Relaxed crystal structures

LiBr (P63mc), relaxed in r2SCANh:
{"group": "P6_3mc", "cell": {"a": 4.158, "c": 6.686}, "sites": [["Li", "2b", "1/3", "2/3", 0], ["Br", "2b", "1/3", "2/3", 0.3794]]}
